Relaxed surfaces of PrClO4B2 (P-1)

Miller indices refer to the conventional cell with roughly a = 4.2 Å, b = 6.6 Å, c = 8.1 Å, alpha = 82.4°, beta = 89.2°, gamma = 72.0°. A slab's termination, or an adsorbate's site, needn't be the most stable one. Unless it was free, the lattice is the bulk crystal's, which may come from another functional.

A (001) slab (8 B, 4 Cl, 16 O and 4 Pr atoms), relaxed in r2SCAN+rVV10:
32
Lattice="4.2064 0 0 2.0245 6.2363 0 0 0 30.8511" pbc="T T F"
Cl 3.346 1.353 7.805
Pr 1.296 0.571 9.702
O 2.94 4.107 9.782
O 5.034 3.077 9.92
B 1.557 4.256 9.861
O 5.324 5.494 9.937
B 3.659 2.992 10.16
O 3.216 1.908 10.807
O 1.229 0.223 12.098
B 2.84 5.304 12.632
O 3.584 4.159 12.8
B 4.958 4.024 12.981
O 5.691 5.203 12.958
O 1.19 2.783 13.088
Pr 3.229 1.527 13.213
Cl 1.277 0.349 15.115
Cl 3.333 3.016 15.736
Pr 1.381 1.838 17.638
O 3.42 0.582 17.763
O 5.149 4.398 17.893
B 5.882 5.578 17.87
O 3.05 5.443 18.051
B 3.795 4.298 18.22
O 3.381 3.142 18.753
O 1.394 1.457 20.044
B 0.951 0.373 20.691
O 3.782 0.288 20.931
O 5.517 4.108 20.914
B 5.077 5.346 20.99
Pr 3.314 2.794 21.149
O 3.695 5.494 21.069
Cl 1.264 2.012 23.047
